Relaxed structures: amorphous SiO2/HfO2 with an oxide layer of 50% Ge and 50% Sn

Each slab has the added oxide between SiO2 below and HfO2 above. Learned potentials melted, quenched and relaxed it. DFT then relaxed only its middle, for up to 12 steps.

A slab (Ge4Hf24O112Si24Sn4), relaxed in r2SCAN:
168
Lattice="10.5 0 0 0 10.5 0 0 0 29" pbc="T T F"
O 8.124 0.929 5.153
O 7.974 6.078 5.297
O 0.269 1.223 5.425
O 9.106 3.44 5.353
O 7.489 8.835 5.37
O 5.513 0.102 5.466
Si 9.298 1.867 5.791
Si 7.098 10.354 5.814
O 2.879 0.58 5.965
O 4.642 2.486 6.058
Si 8.251 4.642 6.075
O 5.643 7.14 6.09
Si 7.268 7.373 6.05
O 1.047 9.253 6.229
Si 1.318 0.357 6.345
Si 4.408 0.924 6.349
O 6.774 4.021 6.275
O 4.247 4.987 6.312
O 2.831 7.26 6.409
Si 5.257 3.793 6.744
Si 4.265 6.544 6.732
Si 1.547 7.996 7.136
O 7.22 0.104 7.426
O 9.171 1.807 7.411
O 0.276 7.023 7.418
O 9.016 5.047 7.464
O 8.074 7.434 7.484
O 4.71 0.629 7.939
O 1.049 0.831 7.882
Si 9.333 6.546 8.038
O 5.75 8.758 8.243
O 5.366 3.629 8.357
O 4.401 6.579 8.354
O 2.059 8.61 8.543
Si 6.03 10.327 8.48
Si 10.263 1.562 8.563
O 2.837 3.448 8.916
O 0.268 2.949 9.182
Si 5.307 7.567 9.257
Si 4.305 3.839 9.549
O 9.528 0.552 9.618
O 9.252 6.522 9.646
O 6.442 0.286 9.974
Si 1.647 3.056 10.015
O 6.651 7.063 9.995
Si 2.593 8.448 10.075
O 4.17 8.092 10.27
O 4.329 5.223 10.447
O 4.713 2.686 10.596
Si 8.148 7.16 10.659
O 8.606 8.743 10.731
O 1.764 1.663 10.857
O 1.647 7.4 10.856
O 2.606 9.834 10.87
Si 9.327 10.169 10.942
O 1.598 4.157 11.171
Si 6.588 0.325 11.57
Si 1.676 0.314 11.716
O 0.175 10.188 11.778
O 8.216 0.399 11.979
O 9.783 2.915 11.969
Si 4.394 5.657 12.037
O 8.128 6.422 12.075
Si 4.998 2.778 12.166
O 5.819 9.566 12.155
O 6.325 1.774 12.278
Si 1.542 6.82 12.375
O 5.343 6.918 12.441
Ge 0.514 4.068 12.601
O 0.269 5.814 12.562
O 2.942 6.019 12.645
O 5.105 4.319 12.652
O 3.868 2.025 12.936
Si 5.364 8.366 13.183
O 2.063 0.369 13.298
Sn 8.576 2.208 13.346
O 1.179 8.01 13.407
O 3.859 8.637 13.714
Sn 8.28 5.577 13.841
O 1.485 3.431 13.907
O 7.333 3.626 13.868
O 9.777 4.43 14.322
O 6.442 8.461 14.36
Ge 2.905 9.861 14.463
Sn 3.079 2.379 14.669
O 8.964 7.367 14.832
O 9.449 1.562 14.953
O 6.814 5.772 15.065
O 4.055 0.505 15.223
Sn 0.433 7.718 15.232
O 4.309 3.708 15.362
Ge 7.605 8.3 15.635
O 1.706 9.288 15.621
Hf 0.257 3.161 15.734
Hf 6.206 3.903 15.723
O 1.308 6.049 15.699
O 1.647 1.751 15.834
O 8.412 9.827 15.763
O 6.642 1.874 16.127
Hf 8.349 0.948 16.943
Hf 4.972 0.801 17.125
O 9.243 2.901 17.09
O 6.881 7.869 17.115
O 1.14 3.892 17.369
O 0.169 7.867 17.431
O 6.603 4.435 17.517
O 10.287 0.103 17.658
Hf 1.413 5.946 17.679
Hf 1.66 9.525 17.712
O 4.183 2.397 17.843
O 3.393 10.361 17.803
O 2.753 7.81 17.864
O 6.676 10.477 17.951
O 3.196 5.363 18.446
O 10.048 5.547 18.476
Hf 9.971 3.502 18.916
Hf 6.617 8.473 19.012
Hf 3.241 3.539 19.1
O 5.397 6.737 19.064
O 9.075 1.578 19.262
Hf 6.658 5.174 19.295
Ge 9.914 0.07 19.471
O 7.931 6.877 19.487
Hf 9.947 7.291 19.513
Hf 3.506 7.22 19.579
O 1.391 6.847 19.739
O 8.676 9.245 19.711
O 0.924 9.513 19.715
O 4.777 8.934 19.843
O 1.315 3.525 19.859
O 4.97 4.053 19.897
O 8.323 4.108 19.858
O 3.098 0.213 21.458
O 6.598 0.213 21.46
O 10.098 0.206 21.462
O 3.099 5.464 21.463
O 6.598 5.465 21.466
O 10.102 5.456 21.465
O 10.099 8.18 21.647
O 3.099 2.938 21.659
O 6.602 2.939 21.654
O 10.101 2.93 21.656
O 3.1 8.187 21.661
O 6.598 8.187 21.659
Hf 1.349 4.051 21.948
Hf 4.851 4.056 21.944
Hf 8.353 4.054 21.947
Hf 1.348 9.3 21.94
Hf 4.848 9.304 21.946
Hf 8.35 9.302 21.941
Hf 3.098 1.465 23.044
Hf 6.599 1.469 23.043
Hf 10.099 1.462 23.047
Hf 3.098 6.715 23.049
Hf 6.598 6.719 23.05
Hf 10.099 6.717 23.045
O 1.348 0.17 23.412
O 4.846 0.175 23.415
O 8.348 0.172 23.414
O 1.352 5.423 23.42
O 4.847 5.425 23.418
O 8.349 5.425 23.419
O 1.347 2.612 23.476
O 4.851 2.616 23.468
O 8.349 2.615 23.473
O 1.344 7.865 23.471
O 4.849 7.867 23.477
O 8.353 7.867 23.47

A slab (Ge4Hf24O112Si24Sn4), relaxed in r2SCAN:
168
Lattice="10.5 0 0 0 10.5 0 0 0 29" pbc="T T F"
O 7.371 4.934 5.12
O 4.651 5.591 5.092
O 2.756 3.813 5.328
O 6.246 7.569 5.307
O 1.428 1.684 5.368
O 9.384 2.866 5.362
O 9.777 0.232 5.632
Si 6.162 5.963 5.609
O 4.251 1.66 5.794
Si 10.389 1.69 5.936
Si 8.045 3.649 5.949
Si 3.29 5.213 5.911
O 2.093 6.323 5.923
O 6.211 10.37 5.933
Si 2.782 2.344 6.016
O 6.855 2.518 5.972
O 8.3 8.687 6.08
O 0.492 8.458 6.27
Si 6.706 8.83 6.253
Si 5.757 1.38 6.407
Si 9.676 9.382 6.516
Si 1.117 7.121 6.962
O 6.214 5.723 7.215
O 8.59 4.231 7.389
O 3.717 4.89 7.441
O 10.267 6.33 7.448
O 10.495 1.789 7.568
O 2.528 2.356 7.635
O 6.161 8.542 7.75
O 5.701 1.542 8.02
O 9.468 9.701 8.086
Si 9.78 4.975 8.214
Si 5.046 5.304 8.247
O 2.06 7.514 8.233
O 0.676 4.146 8.252
Si 1.121 2.605 8.409
O 3.887 9.111 9.028
O 5.363 3.97 9.105
Si 5.277 8.249 9.051
O 4.902 6.655 9.171
Si 5.341 2.368 9.415
Si 2.372 8.613 9.376
O 1.161 9.737 9.388
Si 10.085 9.263 9.484
O 9.286 5.274 9.716
O 10.264 7.681 9.73
O 3.947 1.719 9.918
O 1.335 2.088 9.921
O 6.226 8.805 10.233
O 8.896 9.672 10.536
Si 9.543 6.565 10.663
Si 2.627 1.683 10.832
O 6.284 2.278 10.761
O 2.457 8.155 10.942
O 8.093 7.176 11.049
Si 7.632 8.721 11.011
O 2.411 0.267 11.593
O 10.459 6.281 11.919
O 2.813 2.829 11.96
O 8.339 2.97 12.197
Si 2.543 9.26 12.17
Si 6.78 2.606 12.277
O 0.303 3.515 12.484
O 7.284 9.188 12.491
Si 1.831 3.669 12.909
O 3.944 9.07 12.924
O 2.355 5.186 12.987
O 6.02 3.803 13.116
O 1.294 8.778 13.141
O 6.656 1.227 13.163
Si 9.411 3.418 13.324
Sn 1.219 6.731 13.326
Si 7.089 10.256 13.624
O 8.986 4.86 13.916
O 5.538 6.56 14.018
O 1.919 3.022 14.433
O 9.594 2.264 14.45
Ge 5.876 4.915 14.488
Sn 4.468 8.125 14.565
O 5.922 9.669 14.629
O 8.375 10.211 14.626
O 2.635 7.356 14.843
O 4.114 1.443 14.979
O 0.07 7.007 14.951
O 4.414 4.382 15.327
O 1.225 0.173 15.381
Ge 3.43 2.963 15.363
O 7.806 7.413 15.591
Hf 1.231 8.729 15.621
Sn 9.047 5.771 15.683
O 7.066 4.858 15.836
Hf 0.358 1.91 15.89
Ge 8.275 9.025 15.914
Hf 5.374 0.517 16.157
O 10.308 4.134 16.335
O 4.039 9.194 16.302
O 9.868 8.968 16.598
O 6.196 2.231 16.66
O 2.631 2.93 16.922
O 7.118 9.907 17.029
O 9.983 1.056 17.412
O 1.653 8.456 17.581
Hf 6.592 3.812 17.709
O 9.181 6.169 17.81
O 4.828 0.389 18.09
O 4.846 5.129 18.166
O 1.647 5.567 18.156
O 1.884 0.253 18.259
Hf 10.176 4.329 18.304
Hf 3.407 9.373 18.325
O 8.389 3.633 18.368
Hf 0.005 9.812 18.408
Sn 3.01 4.155 18.512
O 5.547 8.283 18.721
Ge 6.851 9.449 18.747
O 8.417 8.757 18.995
O 1.058 3.131 19.095
O 6.069 3.064 19.45
O 3.317 7.827 19.625
O 3.455 2.615 19.672
Hf 5.032 6.522 19.683
Hf 1.601 6.79 19.74
Hf 8.834 6.881 19.686
O 0.101 8.055 19.719
Hf 1.723 1.43 19.849
Hf 5.122 1.474 19.824
O 6.957 6.035 20.001
O 6.668 0.052 20.081
O 0.066 0.26 20.193
O 10.329 5.489 20.17
O 3.419 0.089 20.254
O 3.326 5.371 20.251
O 1.652 1.362 21.882
O 5.147 1.36 21.876
O 8.656 1.363 21.874
O 1.653 6.61 21.878
O 5.15 6.611 21.878
O 8.654 6.614 21.876
O 1.651 4.088 22.072
O 5.148 4.09 22.067
O 8.65 4.092 22.069
O 1.653 9.337 22.07
O 5.149 9.339 22.074
O 8.653 9.343 22.07
Hf 3.399 5.209 22.363
Hf 6.899 5.208 22.362
Hf 10.4 5.208 22.362
Hf 3.4 10.458 22.367
Hf 6.901 10.457 22.361
Hf 10.404 10.459 22.363
Hf 1.65 2.624 23.464
Hf 5.149 2.623 23.457
Hf 8.65 2.622 23.457
Hf 1.651 7.873 23.461
Hf 5.15 7.872 23.462
Hf 8.652 7.875 23.458
O 3.402 1.335 23.836
O 6.901 1.333 23.827
O 10.401 1.334 23.834
O 3.4 6.583 23.834
O 6.902 6.584 23.83
O 10.401 6.585 23.83
O 3.4 3.776 23.89
O 6.897 3.773 23.883
O 10.398 3.775 23.887
O 3.399 9.025 23.894
O 6.901 9.024 23.887
O 10.401 9.027 23.888

A slab (Ge4Hf24O112Si24Sn4), relaxed in r2SCAN:
168
Lattice="10.5 0 0 0 10.5 0 0 0 29" pbc="T T F"
O 0.847 8.879 5.038
O 0.932 1.259 5.254
O 0.265 6.257 5.365
O 2.784 7.264 5.38
Si 1.23 7.497 5.808
Si 0.783 10.255 5.889
O 1.045 3.868 5.959
O 8.918 4.305 6.027
O 5.348 8.243 5.99
O 4.71 5.647 6.118
Si 4.135 7.156 6.237
Si 10.377 4.962 6.272
Si 1.398 2.364 6.383
O 9.794 10.191 6.486
O 8.168 1.87 6.609
O 2.973 2.084 6.684
O 4.761 0.127 6.775
O 6.418 3.913 6.805
O 2.071 10.156 6.908
Si 7.937 3.423 6.982
O 7.31 9.97 6.99
Si 5.804 9.42 7.059
Si 8.584 0.428 7.233
Si 3.33 0.616 7.314
Si 5.347 4.935 7.434
O 1.03 7.616 7.438
O 0.608 2.029 7.764
O 10.328 5.417 7.834
O 3.703 7.353 7.796
O 4.253 4.157 8.343
O 5.888 6.121 8.456
O 8.192 3.64 8.556
Si 0.256 6.779 8.603
O 5.713 8.797 8.562
O 9.165 0.664 8.754
O 3.46 0.611 8.921
Si 4.938 7.411 8.853
O 9.305 7.473 9.028
Si 0.014 1.436 9.142
O 1.14 0.592 9.909
Si 3.954 3.757 9.893
O 1.198 6.81 9.916
O 2.628 2.833 9.992
Si 8.806 3.58 10.055
Si 2.634 1.208 10.152
O 10.037 2.559 10.158
O 5.214 2.89 10.378
O 4.638 7.33 10.425
Si 8.789 8.12 10.426
O 7.664 9.265 10.369
O 9.551 4.906 10.649
O 3.74 4.98 10.948
O 7.675 3.159 11.124
O 10.168 8.642 11.117
O 6.47 0.845 11.257
Si 0.893 7.587 11.331
Si 6.281 2.417 11.474
O 8.129 7.074 11.466
O 3.232 0.74 11.56
Si 4.65 6.175 11.57
Si 7.031 9.928 11.72
O 6.132 5.524 11.854
O 2.109 8.443 11.897
Si 10.05 5.061 12.2
O 0.395 6.432 12.357
Si 7.472 6.099 12.542
O 0.586 0.947 12.575
O 5.909 9.124 12.552
O 0.458 3.867 12.795
O 8.287 10.035 12.751
Sn 2.101 10.197 12.777
O 5.83 2.727 12.998
O 4.183 6.814 12.969
O 8.649 5.109 13.05
Ge 9.675 0.331 13.365
O 7.007 6.842 13.924
Hf 4.809 8.376 14.005
O 3.4 9.736 14.145
O 2.844 2.37 14.224
O 0.122 9.496 14.152
O 8.961 1.591 14.315
Sn 1.521 3.797 14.411
Sn 4.784 2.363 14.577
O 2.051 5.653 14.749
Si 7.416 7.397 15.383
O 8.883 8.001 15.532
O 6.218 8.492 15.591
O 5.551 0.949 15.697
O 4.88 3.953 15.702
Ge 10.216 9.104 15.843
O 4.008 7.474 15.875
Hf 9.111 2.438 16.039
O 0.366 3.483 15.954
Ge 2.445 6.777 15.966
O 7.736 3.785 16.093
O 10.421 0.364 16.324
O 1.042 7.954 16.308
O 7.028 6.363 16.609
Hf 6.14 4.296 17.134
O 7.9 1.475 17.474
Hf 5.999 0.553 17.564
O 2.251 6.261 17.646
Hf 5.703 7.718 17.636
O 7.088 9.3 17.793
O 4.566 9.458 17.842
O 9.795 9.046 17.894
O 4.953 5.794 18.008
O 5.238 2.436 18.071
O 10.062 2.534 18.096
O 10.122 5.636 18.141
Hf 0.532 0.516 18.216
O 2.152 1.546 18.495
Hf 0.726 7.544 18.457
Ge 0.394 4.059 18.551
O 1.696 9.428 18.555
O 7.441 4.088 18.967
O 2.04 4.129 19.115
O 7.279 7.32 19.228
Hf 8.293 2.166 19.397
Sn 3.65 2.393 19.388
Hf 3.422 5.816 19.364
Hf 8.306 9.226 19.365
Hf 8.475 5.767 19.501
Hf 3.428 9.234 19.494
O 7.182 0.532 19.678
O 9.775 0.51 19.831
O 4.62 7.597 19.79
O 2.107 7.378 19.865
O 4.334 0.543 19.959
O 9.816 4.017 20.021
O 4.447 4.098 20.009
O 9.753 7.517 19.953
O 3.349 2.288 21.583
O 8.596 2.286 21.579
O 3.344 5.779 21.585
O 8.593 5.779 21.586
O 3.347 9.278 21.586
O 8.595 9.276 21.584
O 0.621 2.282 21.779
O 5.872 2.281 21.775
O 0.619 5.781 21.788
O 5.87 5.78 21.782
O 0.621 9.279 21.782
O 5.871 9.28 21.779
Hf 4.759 0.531 22.068
Hf 10.009 0.531 22.066
Hf 4.755 4.03 22.067
Hf 10.006 4.03 22.072
Hf 4.756 7.528 22.069
Hf 10.006 7.53 22.075
Hf 2.093 2.281 23.167
Hf 7.343 2.281 23.163
Hf 2.092 5.779 23.171
Hf 7.341 5.779 23.17
Hf 2.092 9.279 23.17
Hf 7.341 9.279 23.167
O 3.386 0.532 23.538
O 8.635 0.533 23.533
O 3.384 4.03 23.541
O 8.635 4.029 23.543
O 3.383 7.529 23.54
O 8.633 7.53 23.545
O 0.946 0.531 23.593
O 6.196 0.532 23.593
O 0.944 4.029 23.599
O 6.194 4.029 23.592
O 0.943 7.532 23.602
O 6.193 7.531 23.595
